Relaxed surfaces of Ni4B3 (Pnma)

Miller indices refer to the conventional cell with roughly a = 11.8 Å, b = 3.0 Å, c = 6.5 Å. A slab's termination, or an adsorbate's site, needn't be the most stable one. Unless it was free, the lattice is the bulk crystal's, which may come from another functional.

A (101) slab (24 B and 32 Ni atoms), relaxed in RPBE with the first 39 atoms held:
56
Lattice="3.0172 0 0 0 13.7556 0 0 0 25.0472" pbc="T T F"
Ni 2.263 8.87 5.809
Ni 2.263 0.705 5.905
Ni 0.754 6.791 5.987
Ni 2.263 11.723 6.103
Ni 2.263 4.758 6.341
B 0.754 10.171 6.32
B 0.754 13.261 6.574
B 2.263 2.68 6.658
B 0.754 3.56 6.872
B 2.263 6.984 7.242
B 2.263 10.059 7.399
Ni 0.754 1.634 7.709
Ni 0.754 8.611 7.856
Ni 0.754 11.402 8.107
Ni 2.263 13.411 8.055
Ni 0.754 5.569 8.209
Ni 2.263 3.475 8.684
B 2.263 1.226 9.422
Ni 2.263 7.284 9.362
B 2.263 12.011 9.491
Ni 2.263 9.824 9.566
B 2.263 5.272 9.742
B 0.754 4.319 9.939
Ni 0.754 13.522 10.116
B 0.754 11.335 10.191
Ni 0.754 2.307 10.319
B 0.754 8.365 10.259
Ni 0.754 6.116 10.997
Ni 2.263 4.038 11.55
Ni 2.263 11.943 11.575
Ni 0.754 9.937 11.687
Ni 2.263 1.067 11.849
Ni 2.263 7.981 11.915
B 0.754 13.337 12.247
B 0.754 2.671 12.411
B 2.263 5.938 12.534
B 0.754 6.85 12.958
B 2.263 10.116 13.08
B 2.263 13.207 13.244
Ni 0.754 4.807 13.518
Ni 0.754 11.712 13.612
Ni 2.263 2.819 13.786
Ni 0.754 0.796 13.903
Ni 0.754 8.747 13.897
Ni 2.263 6.687 14.547
Ni 2.263 10.478 15.126
B 2.263 4.276 15.25
Ni 2.263 12.979 15.429
B 2.263 1.332 15.764
Ni 0.754 2.835 15.842
B 0.754 7.462 15.787
B 2.263 8.37 15.81
B 0.754 11.522 15.762
B 0.754 0.737 15.97
Ni 0.754 5.368 16.01
Ni 0.754 9.35 16.611

A (101) slab (24 B and 32 Ni atoms), relaxed in RPBE with the first 39 atoms held:
56
Lattice="3.0172 0 0 0 13.7556 0 0 0 25.0472" pbc="T T F"
Ni 0.754 9.359 5.926
Ni 0.754 5.391 6.505
B 0.754 0.75 6.581
Ni 0.754 2.851 6.695
B 2.263 8.381 6.732
B 2.263 1.352 6.789
B 0.754 7.474 6.755
B 0.754 11.527 6.773
Ni 2.263 12.994 7.112
B 2.263 4.306 7.281
Ni 2.263 10.482 7.411
Ni 2.263 6.695 7.995
Ni 0.754 0.813 8.649
Ni 0.754 8.752 8.648
Ni 2.263 2.851 8.743
Ni 0.754 11.721 8.905
Ni 0.754 4.806 8.971
B 2.263 13.207 9.303
B 2.263 10.116 9.467
B 0.754 6.85 9.589
B 2.263 5.938 10.014
B 0.754 2.671 10.136
B 0.754 13.337 10.3
Ni 2.263 7.981 10.632
Ni 2.263 1.067 10.698
Ni 0.754 9.937 10.86
Ni 2.263 4.038 10.997
Ni 2.263 11.943 10.972
Ni 0.754 6.116 11.55
Ni 0.754 2.307 12.228
B 0.754 8.365 12.288
B 0.754 11.335 12.357
Ni 0.754 13.522 12.432
B 0.754 4.319 12.608
B 2.263 5.272 12.805
Ni 2.263 9.824 12.981
B 2.263 1.226 13.125
B 2.263 12.011 13.056
Ni 2.263 7.284 13.185
Ni 2.263 3.453 13.843
Ni 0.754 5.561 14.333
Ni 0.754 11.4 14.441
Ni 2.263 13.407 14.492
Ni 0.754 8.611 14.691
Ni 0.754 1.628 14.838
B 2.263 10.057 15.148
B 2.263 6.985 15.304
B 0.754 3.554 15.67
B 2.263 2.676 15.882
B 0.754 13.257 15.973
Ni 2.263 4.752 16.196
B 0.754 10.169 16.228
Ni 2.263 11.719 16.445
Ni 2.263 0.702 16.642
Ni 0.754 6.785 16.557
Ni 2.263 8.866 16.736

A (101) slab with N added as an adsorbate (48 B, 1 N and 64 Ni atoms), relaxed in RPBE with the first 78 atoms held:
113
Lattice="6.0343 0 0 0 13.7556 0 0 0 25.0472" pbc="T T F"
Ni 2.263 8.87 5.809
Ni 5.28 8.87 5.809
Ni 2.263 0.705 5.905
Ni 5.28 0.705 5.905
Ni 0.754 6.791 5.987
Ni 3.771 6.791 5.987
Ni 2.263 11.723 6.103
Ni 5.28 11.723 6.103
Ni 2.263 4.758 6.341
Ni 5.28 4.758 6.341
B 0.754 10.171 6.32
B 3.771 10.171 6.32
B 0.754 13.261 6.574
B 3.771 13.261 6.574
B 2.263 2.68 6.658
B 5.28 2.68 6.658
B 0.754 3.56 6.872
B 3.771 3.56 6.872
B 2.263 6.984 7.242
B 5.28 6.984 7.242
B 2.263 10.059 7.399
B 5.28 10.059 7.399
Ni 0.754 1.634 7.709
Ni 3.771 1.634 7.709
Ni 0.754 8.611 7.856
Ni 3.771 8.611 7.856
Ni 0.754 11.402 8.107
Ni 3.771 11.402 8.107
Ni 2.263 13.411 8.055
Ni 5.28 13.411 8.055
Ni 0.754 5.569 8.209
Ni 3.771 5.569 8.209
Ni 2.263 3.475 8.684
Ni 5.28 3.475 8.684
B 2.263 1.226 9.422
B 5.28 1.226 9.422
Ni 2.263 7.284 9.362
Ni 5.28 7.284 9.362
B 2.263 12.011 9.491
B 5.28 12.011 9.491
Ni 2.263 9.824 9.566
Ni 5.28 9.824 9.566
B 2.263 5.272 9.742
B 5.28 5.272 9.742
B 0.754 4.319 9.939
B 3.771 4.319 9.939
Ni 0.754 13.522 10.116
Ni 3.771 13.522 10.116
B 0.754 11.335 10.191
B 3.771 11.335 10.191
Ni 0.754 2.307 10.319
Ni 3.771 2.307 10.319
B 0.754 8.365 10.259
B 3.771 8.365 10.259
Ni 0.754 6.116 10.997
Ni 3.771 6.116 10.997
Ni 2.263 4.038 11.55
Ni 5.28 4.038 11.55
Ni 2.263 11.943 11.575
Ni 5.28 11.943 11.575
Ni 0.754 9.937 11.687
Ni 3.771 9.937 11.687
Ni 2.263 1.067 11.849
Ni 5.28 1.067 11.849
Ni 2.263 7.981 11.915
Ni 5.28 7.981 11.915
B 0.754 13.337 12.247
B 3.771 13.337 12.247
B 0.754 2.671 12.411
B 3.771 2.671 12.411
B 2.263 5.938 12.534
B 5.28 5.938 12.534
B 0.754 6.85 12.958
B 3.771 6.85 12.958
B 2.263 10.116 13.08
B 5.28 10.116 13.08
B 2.263 13.207 13.244
B 5.28 13.207 13.244
Ni 0.754 4.81 13.513
Ni 3.771 4.798 13.518
Ni 0.754 11.733 13.575
Ni 3.771 11.657 13.609
Ni 2.24 2.829 13.804
Ni 5.303 2.829 13.804
Ni 0.754 0.794 13.949
Ni 3.771 0.857 13.872
Ni 0.754 8.735 13.89
Ni 3.771 8.773 13.903
Ni 2.265 6.674 14.555
Ni 5.278 6.674 14.555
Ni 2.155 10.52 15.148
Ni 5.388 10.52 15.148
B 2.283 4.328 15.222
B 5.26 4.328 15.222
Ni 2.459 13.057 15.397
Ni 5.084 13.057 15.397
B 2.248 1.42 15.527
B 5.295 1.42 15.527
Ni 3.771 2.865 15.831
B 0.754 7.453 15.796
B 3.771 7.48 15.775
B 2.251 8.37 15.811
B 5.292 8.37 15.811
B 3.771 11.393 15.752
B 3.771 0.823 15.947
Ni 0.754 2.705 15.924
Ni 0.754 5.326 16.017
Ni 3.771 5.391 16.038
B 0.754 0.51 16.127
B 0.754 11.567 16.228
Ni 3.771 9.398 16.544
Ni 0.754 9.336 16.659
N 0.754 12.92 16.654

A (101) slab (48 B and 64 Ni atoms), relaxed in RPBE with the first 78 atoms held:
112
Lattice="6.0343 0 0 0 13.7556 0 0 0 25.0472" pbc="T T F"
Ni 2.263 8.87 5.809
Ni 5.28 8.87 5.809
Ni 2.263 0.705 5.905
Ni 5.28 0.705 5.905
Ni 0.754 6.791 5.987
Ni 3.771 6.791 5.987
Ni 2.263 11.723 6.103
Ni 5.28 11.723 6.103
Ni 2.263 4.758 6.341
Ni 5.28 4.758 6.341
B 0.754 10.171 6.32
B 3.771 10.171 6.32
B 0.754 13.261 6.574
B 3.771 13.261 6.574
B 2.263 2.68 6.658
B 5.28 2.68 6.658
B 0.754 3.56 6.872
B 3.771 3.56 6.872
B 2.263 6.984 7.242
B 5.28 6.984 7.242
B 2.263 10.059 7.399
B 5.28 10.059 7.399
Ni 0.754 1.634 7.709
Ni 3.771 1.634 7.709
Ni 0.754 8.611 7.856
Ni 3.771 8.611 7.856
Ni 0.754 11.402 8.107
Ni 3.771 11.402 8.107
Ni 2.263 13.411 8.055
Ni 5.28 13.411 8.055
Ni 0.754 5.569 8.209
Ni 3.771 5.569 8.209
Ni 2.263 3.475 8.684
Ni 5.28 3.475 8.684
B 2.263 1.226 9.422
B 5.28 1.226 9.422
Ni 2.263 7.284 9.362
Ni 5.28 7.284 9.362
B 2.263 12.011 9.491
B 5.28 12.011 9.491
Ni 2.263 9.824 9.566
Ni 5.28 9.824 9.566
B 2.263 5.272 9.742
B 5.28 5.272 9.742
B 0.754 4.319 9.939
B 3.771 4.319 9.939
Ni 0.754 13.522 10.116
Ni 3.771 13.522 10.116
B 0.754 11.335 10.191
B 3.771 11.335 10.191
Ni 0.754 2.307 10.319
Ni 3.771 2.307 10.319
B 0.754 8.365 10.259
B 3.771 8.365 10.259
Ni 0.754 6.116 10.997
Ni 3.771 6.116 10.997
Ni 2.263 4.038 11.55
Ni 5.28 4.038 11.55
Ni 2.263 11.943 11.575
Ni 5.28 11.943 11.575
Ni 0.754 9.937 11.687
Ni 3.771 9.937 11.687
Ni 2.263 1.067 11.849
Ni 5.28 1.067 11.849
Ni 2.263 7.981 11.915
Ni 5.28 7.981 11.915
B 0.754 13.337 12.247
B 3.771 13.337 12.247
B 0.754 2.671 12.411
B 3.771 2.671 12.411
B 2.263 5.938 12.534
B 5.28 5.938 12.534
B 0.754 6.85 12.958
B 3.771 6.85 12.958
B 2.263 10.116 13.08
B 5.28 10.116 13.08
B 2.263 13.207 13.244
B 5.28 13.207 13.244
Ni 0.754 4.806 13.518
Ni 3.771 4.806 13.518
Ni 0.754 11.712 13.612
Ni 3.771 11.711 13.613
Ni 2.262 2.819 13.785
Ni 5.28 2.819 13.785
Ni 0.754 0.796 13.905
Ni 3.771 0.797 13.905
Ni 0.754 8.747 13.896
Ni 3.771 8.746 13.897
Ni 2.262 6.685 14.548
Ni 5.281 6.685 14.548
Ni 2.261 10.477 15.127
Ni 5.282 10.477 15.127
B 2.262 4.274 15.249
B 5.281 4.274 15.249
Ni 2.266 12.978 15.43
Ni 5.277 12.978 15.43
B 2.262 1.332 15.766
B 5.281 1.332 15.766
Ni 0.754 2.833 15.843
Ni 3.771 2.833 15.84
B 0.754 7.458 15.788
B 3.771 7.459 15.786
B 2.262 8.37 15.807
B 5.281 8.37 15.807
B 0.754 11.526 15.761
B 3.771 11.52 15.76
B 0.754 0.733 15.972
B 3.771 0.735 15.972
Ni 0.754 5.366 16.011
Ni 3.771 5.366 16.01
Ni 0.754 9.345 16.611
Ni 3.771 9.347 16.608

A (101) slab with O added as an adsorbate (48 B, 64 Ni and 1 O atoms), relaxed in RPBE with the first 78 atoms held:
113
Lattice="6.0343 0 0 0 13.7556 0 0 0 25.0472" pbc="T T F"
Ni 2.263 8.87 5.809
Ni 5.28 8.87 5.809
Ni 2.263 0.705 5.905
Ni 5.28 0.705 5.905
Ni 0.754 6.791 5.987
Ni 3.771 6.791 5.987
Ni 2.263 11.723 6.103
Ni 5.28 11.723 6.103
Ni 2.263 4.758 6.341
Ni 5.28 4.758 6.341
B 0.754 10.171 6.32
B 3.771 10.171 6.32
B 0.754 13.261 6.574
B 3.771 13.261 6.574
B 2.263 2.68 6.658
B 5.28 2.68 6.658
B 0.754 3.56 6.872
B 3.771 3.56 6.872
B 2.263 6.984 7.242
B 5.28 6.984 7.242
B 2.263 10.059 7.399
B 5.28 10.059 7.399
Ni 0.754 1.634 7.709
Ni 3.771 1.634 7.709
Ni 0.754 8.611 7.856
Ni 3.771 8.611 7.856
Ni 0.754 11.402 8.107
Ni 3.771 11.402 8.107
Ni 2.263 13.411 8.055
Ni 5.28 13.411 8.055
Ni 0.754 5.569 8.209
Ni 3.771 5.569 8.209
Ni 2.263 3.475 8.684
Ni 5.28 3.475 8.684
B 2.263 1.226 9.422
B 5.28 1.226 9.422
Ni 2.263 7.284 9.362
Ni 5.28 7.284 9.362
B 2.263 12.011 9.491
B 5.28 12.011 9.491
Ni 2.263 9.824 9.566
Ni 5.28 9.824 9.566
B 2.263 5.272 9.742
B 5.28 5.272 9.742
B 0.754 4.319 9.939
B 3.771 4.319 9.939
Ni 0.754 13.522 10.116
Ni 3.771 13.522 10.116
B 0.754 11.335 10.191
B 3.771 11.335 10.191
Ni 0.754 2.307 10.319
Ni 3.771 2.307 10.319
B 0.754 8.365 10.259
B 3.771 8.365 10.259
Ni 0.754 6.116 10.997
Ni 3.771 6.116 10.997
Ni 2.263 4.038 11.55
Ni 5.28 4.038 11.55
Ni 2.263 11.943 11.575
Ni 5.28 11.943 11.575
Ni 0.754 9.937 11.687
Ni 3.771 9.937 11.687
Ni 2.263 1.067 11.849
Ni 5.28 1.067 11.849
Ni 2.263 7.981 11.915
Ni 5.28 7.981 11.915
B 0.754 13.337 12.247
B 3.771 13.337 12.247
B 0.754 2.671 12.411
B 3.771 2.671 12.411
B 2.263 5.938 12.534
B 5.28 5.938 12.534
B 0.754 6.85 12.958
B 3.771 6.85 12.958
B 2.263 10.116 13.08
B 5.28 10.116 13.08
B 2.263 13.207 13.244
B 5.28 13.207 13.244
Ni 0.748 4.807 13.509
Ni 3.778 4.804 13.522
Ni 0.754 11.731 13.582
Ni 3.77 11.706 13.641
Ni 2.262 2.835 13.764
Ni 5.28 2.817 13.805
Ni 0.755 0.81 13.898
Ni 3.774 0.804 13.896
Ni 0.757 8.725 13.884
Ni 3.768 8.763 13.912
Ni 2.269 6.678 14.553
Ni 5.274 6.685 14.551
Ni 2.146 10.478 15.122
Ni 5.394 10.47 15.121
B 2.264 4.277 15.234
B 5.276 4.255 15.265
Ni 2.288 13.017 15.418
Ni 5.256 12.99 15.432
B 5.286 1.363 15.517
B 2.251 8.388 15.749
B 3.772 11.423 15.737
Ni 3.731 2.786 15.848
B 0.755 7.462 15.784
B 3.772 7.464 15.787
B 5.293 8.389 15.753
Ni 0.793 2.775 15.855
B 0.731 0.657 15.967
B 3.794 0.698 15.966
Ni 0.75 5.339 16.002
Ni 3.775 5.35 16.017
B 2.257 1.278 16.076
B 0.731 11.696 16.297
Ni 3.769 9.374 16.543
Ni 0.759 9.268 16.774
O 0.767 11.094 17.471

A (101) slab with O added as an adsorbate (48 B, 64 Ni and 1 O atoms), relaxed in RPBE with the first 78 atoms held:
113
Lattice="6.0343 0 0 0 13.7556 0 0 0 25.0472" pbc="T T F"
Ni 0.754 9.359 5.926
Ni 3.771 9.359 5.926
Ni 0.754 5.391 6.505
Ni 3.771 5.391 6.505
B 0.754 0.75 6.581
B 3.771 0.75 6.581
Ni 0.754 2.851 6.695
Ni 3.771 2.851 6.695
B 2.263 8.381 6.732
B 5.28 8.381 6.732
B 2.263 1.352 6.789
B 5.28 1.352 6.789
B 0.754 7.474 6.755
B 3.771 7.474 6.755
B 0.754 11.527 6.773
B 3.771 11.527 6.773
Ni 2.263 12.994 7.112
Ni 5.28 12.994 7.112
B 2.263 4.306 7.281
B 5.28 4.306 7.281
Ni 2.263 10.482 7.411
Ni 5.28 10.482 7.411
Ni 2.263 6.695 7.995
Ni 5.28 6.695 7.995
Ni 0.754 0.813 8.649
Ni 3.771 0.813 8.649
Ni 0.754 8.752 8.648
Ni 3.771 8.752 8.648
Ni 2.263 2.851 8.743
Ni 5.28 2.851 8.743
Ni 0.754 11.721 8.905
Ni 3.771 11.721 8.905
Ni 0.754 4.806 8.971
Ni 3.771 4.806 8.971
B 2.263 13.207 9.303
B 5.28 13.207 9.303
B 2.263 10.116 9.467
B 5.28 10.116 9.467
B 0.754 6.85 9.589
B 3.771 6.85 9.589
B 2.263 5.938 10.014
B 5.28 5.938 10.014
B 0.754 2.671 10.136
B 3.771 2.671 10.136
B 0.754 13.337 10.3
B 3.771 13.337 10.3
Ni 2.263 7.981 10.632
Ni 5.28 7.981 10.632
Ni 2.263 1.067 10.698
Ni 5.28 1.067 10.698
Ni 0.754 9.937 10.86
Ni 3.771 9.937 10.86
Ni 2.263 4.038 10.997
Ni 5.28 4.038 10.997
Ni 2.263 11.943 10.972
Ni 5.28 11.943 10.972
Ni 0.754 6.116 11.55
Ni 3.771 6.116 11.55
Ni 0.754 2.307 12.228
Ni 3.771 2.307 12.228
B 0.754 8.365 12.288
B 3.771 8.365 12.288
B 0.754 11.335 12.357
B 3.771 11.335 12.357
Ni 0.754 13.522 12.432
Ni 3.771 13.522 12.432
B 0.754 4.319 12.608
B 3.771 4.319 12.608
B 2.263 5.272 12.805
B 5.28 5.272 12.805
Ni 2.263 9.824 12.981
Ni 5.28 9.824 12.981
B 2.263 1.226 13.125
B 5.28 1.226 13.125
B 2.263 12.011 13.056
B 5.28 12.011 13.056
Ni 2.263 7.284 13.185
Ni 5.28 7.284 13.185
Ni 5.28 3.456 13.805
Ni 2.263 3.439 13.904
Ni 0.764 5.556 14.332
Ni 3.761 5.556 14.332
Ni 0.761 11.386 14.436
Ni 3.765 11.386 14.435
Ni 2.263 13.405 14.53
Ni 5.28 13.378 14.494
Ni 0.746 1.605 14.749
Ni 3.78 1.605 14.749
Ni 0.75 8.599 14.694
Ni 3.776 8.599 14.694
B 2.263 10.039 15.138
B 5.28 10.052 15.146
B 2.263 6.948 15.302
B 5.28 6.965 15.295
B 0.762 3.562 15.529
B 3.764 3.563 15.527
B 5.28 2.66 15.799
B 0.753 13.264 15.952
B 3.772 13.264 15.952
Ni 2.263 4.687 16.189
Ni 5.28 4.733 16.165
B 0.755 10.16 16.227
B 3.771 10.16 16.227
Ni 2.264 11.675 16.445
Ni 5.279 11.717 16.433
Ni 5.28 0.713 16.612
Ni 0.748 6.782 16.56
Ni 3.778 6.782 16.559
Ni 2.263 8.843 16.729
Ni 5.28 8.87 16.744
Ni 2.262 0.562 16.78
B 2.262 3.17 17.28
O 2.262 2.121 17.998

A (101) slab with O added as an adsorbate (48 B, 64 Ni and 1 O atoms), relaxed in RPBE with the first 78 atoms held:
113
Lattice="6.0343 0 0 0 13.7556 0 0 0 25.0472" pbc="T T F"
Ni 2.263 8.87 5.809
Ni 5.28 8.87 5.809
Ni 2.263 0.705 5.905
Ni 5.28 0.705 5.905
Ni 0.754 6.791 5.987
Ni 3.771 6.791 5.987
Ni 2.263 11.723 6.103
Ni 5.28 11.723 6.103
Ni 2.263 4.758 6.341
Ni 5.28 4.758 6.341
B 0.754 10.171 6.32
B 3.771 10.171 6.32
B 0.754 13.261 6.574
B 3.771 13.261 6.574
B 2.263 2.68 6.658
B 5.28 2.68 6.658
B 0.754 3.56 6.872
B 3.771 3.56 6.872
B 2.263 6.984 7.242
B 5.28 6.984 7.242
B 2.263 10.059 7.399
B 5.28 10.059 7.399
Ni 0.754 1.634 7.709
Ni 3.771 1.634 7.709
Ni 0.754 8.611 7.856
Ni 3.771 8.611 7.856
Ni 0.754 11.402 8.107
Ni 3.771 11.402 8.107
Ni 2.263 13.411 8.055
Ni 5.28 13.411 8.055
Ni 0.754 5.569 8.209
Ni 3.771 5.569 8.209
Ni 2.263 3.475 8.684
Ni 5.28 3.475 8.684
B 2.263 1.226 9.422
B 5.28 1.226 9.422
Ni 2.263 7.284 9.362
Ni 5.28 7.284 9.362
B 2.263 12.011 9.491
B 5.28 12.011 9.491
Ni 2.263 9.824 9.566
Ni 5.28 9.824 9.566
B 2.263 5.272 9.742
B 5.28 5.272 9.742
B 0.754 4.319 9.939
B 3.771 4.319 9.939
Ni 0.754 13.522 10.116
Ni 3.771 13.522 10.116
B 0.754 11.335 10.191
B 3.771 11.335 10.191
Ni 0.754 2.307 10.319
Ni 3.771 2.307 10.319
B 0.754 8.365 10.259
B 3.771 8.365 10.259
Ni 0.754 6.116 10.997
Ni 3.771 6.116 10.997
Ni 2.263 4.038 11.55
Ni 5.28 4.038 11.55
Ni 2.263 11.943 11.575
Ni 5.28 11.943 11.575
Ni 0.754 9.937 11.687
Ni 3.771 9.937 11.687
Ni 2.263 1.067 11.849
Ni 5.28 1.067 11.849
Ni 2.263 7.981 11.915
Ni 5.28 7.981 11.915
B 0.754 13.337 12.247
B 3.771 13.337 12.247
B 0.754 2.671 12.411
B 3.771 2.671 12.411
B 2.263 5.938 12.534
B 5.28 5.938 12.534
B 0.754 6.85 12.958
B 3.771 6.85 12.958
B 2.263 10.116 13.08
B 5.28 10.116 13.08
B 2.263 13.207 13.244
B 5.28 13.207 13.244
Ni 0.758 4.808 13.514
Ni 3.767 4.798 13.52
Ni 0.762 11.74 13.583
Ni 3.788 11.677 13.639
Ni 2.246 2.831 13.796
Ni 5.287 2.834 13.767
Ni 0.759 0.798 13.899
Ni 3.737 0.849 13.871
Ni 0.743 8.726 13.884
Ni 3.791 8.765 13.896
Ni 2.276 6.665 14.536
Ni 5.28 6.651 14.544
Ni 2.177 10.469 15.13
B 2.269 4.303 15.239
B 5.279 4.336 15.199
Ni 5.44 10.532 15.193
Ni 5.151 13.115 15.378
B 2.249 1.443 15.469
Ni 2.336 13.052 15.474
B 2.274 8.376 15.748
B 3.795 11.405 15.722
Ni 3.793 2.846 15.84
B 0.778 7.421 15.77
B 3.777 7.466 15.76
B 5.302 8.302 15.837
B 0.759 0.775 15.926
Ni 0.711 2.842 15.862
B 3.734 0.775 15.959
Ni 0.77 5.361 16.025
Ni 3.767 5.374 16.03
B 5.267 1.373 16.051
Ni 3.801 9.377 16.532
B 0.85 11.341 16.474
Ni 0.773 9.231 16.676
O 1.065 12.37 17.222

A (101) slab (48 B and 64 Ni atoms), relaxed in RPBE with the first 78 atoms held:
112
Lattice="6.0343 0 0 0 13.7556 0 0 0 25.0472" pbc="T T F"
Ni 2.263 8.87 5.809
Ni 5.28 8.87 5.809
Ni 2.263 0.705 5.905
Ni 5.28 0.705 5.905
Ni 0.754 6.791 5.987
Ni 3.771 6.791 5.987
Ni 2.263 11.723 6.103
Ni 5.28 11.723 6.103
Ni 2.263 4.758 6.341
Ni 5.28 4.758 6.341
B 0.754 10.171 6.32
B 3.771 10.171 6.32
B 0.754 13.261 6.574
B 3.771 13.261 6.574
B 2.263 2.68 6.658
B 5.28 2.68 6.658
B 0.754 3.56 6.872
B 3.771 3.56 6.872
B 2.263 6.984 7.242
B 5.28 6.984 7.242
B 2.263 10.059 7.399
B 5.28 10.059 7.399
Ni 0.754 1.634 7.709
Ni 3.771 1.634 7.709
Ni 0.754 8.611 7.856
Ni 3.771 8.611 7.856
Ni 0.754 11.402 8.107
Ni 3.771 11.402 8.107
Ni 2.263 13.411 8.055
Ni 5.28 13.411 8.055
Ni 0.754 5.569 8.209
Ni 3.771 5.569 8.209
Ni 2.263 3.475 8.684
Ni 5.28 3.475 8.684
B 2.263 1.226 9.422
B 5.28 1.226 9.422
Ni 2.263 7.284 9.362
Ni 5.28 7.284 9.362
B 2.263 12.011 9.491
B 5.28 12.011 9.491
Ni 2.263 9.824 9.566
Ni 5.28 9.824 9.566
B 2.263 5.272 9.742
B 5.28 5.272 9.742
B 0.754 4.319 9.939
B 3.771 4.319 9.939
Ni 0.754 13.522 10.116
Ni 3.771 13.522 10.116
B 0.754 11.335 10.191
B 3.771 11.335 10.191
Ni 0.754 2.307 10.319
Ni 3.771 2.307 10.319
B 0.754 8.365 10.259
B 3.771 8.365 10.259
Ni 0.754 6.116 10.997
Ni 3.771 6.116 10.997
Ni 2.263 4.038 11.55
Ni 5.28 4.038 11.55
Ni 2.263 11.943 11.575
Ni 5.28 11.943 11.575
Ni 0.754 9.937 11.687
Ni 3.771 9.937 11.687
Ni 2.263 1.067 11.849
Ni 5.28 1.067 11.849
Ni 2.263 7.981 11.915
Ni 5.28 7.981 11.915
B 0.754 13.337 12.247
B 3.771 13.337 12.247
B 0.754 2.671 12.411
B 3.771 2.671 12.411
B 2.263 5.938 12.534
B 5.28 5.938 12.534
B 0.754 6.85 12.958
B 3.771 6.85 12.958
B 2.263 10.116 13.08
B 5.28 10.116 13.08
B 2.263 13.207 13.244
B 5.28 13.207 13.244
Ni 0.748 4.806 13.516
Ni 3.777 4.805 13.517
Ni 0.754 11.715 13.616
Ni 3.772 11.714 13.616
Ni 2.262 2.831 13.761
Ni 5.28 2.814 13.8
Ni 0.754 0.8 13.907
Ni 3.772 0.802 13.906
Ni 0.758 8.742 13.895
Ni 3.768 8.744 13.896
Ni 2.264 6.675 14.552
Ni 5.279 6.681 14.55
Ni 2.262 10.477 15.124
Ni 5.281 10.472 15.125
B 2.264 4.276 15.236
B 5.279 4.261 15.258
Ni 2.266 12.995 15.429
Ni 5.277 12.968 15.443
B 5.281 1.353 15.54
Ni 0.788 2.8 15.843
Ni 3.739 2.8 15.843
B 0.755 7.453 15.784
B 3.771 7.454 15.79
B 2.264 8.37 15.8
B 5.279 8.358 15.822
B 0.755 11.513 15.766
B 3.771 11.505 15.77
B 0.733 0.708 15.982
B 3.794 0.709 15.981
Ni 0.751 5.349 16.011
Ni 3.775 5.35 16.014
B 2.263 1.273 16.092
Ni 0.757 9.346 16.606
Ni 3.769 9.349 16.606
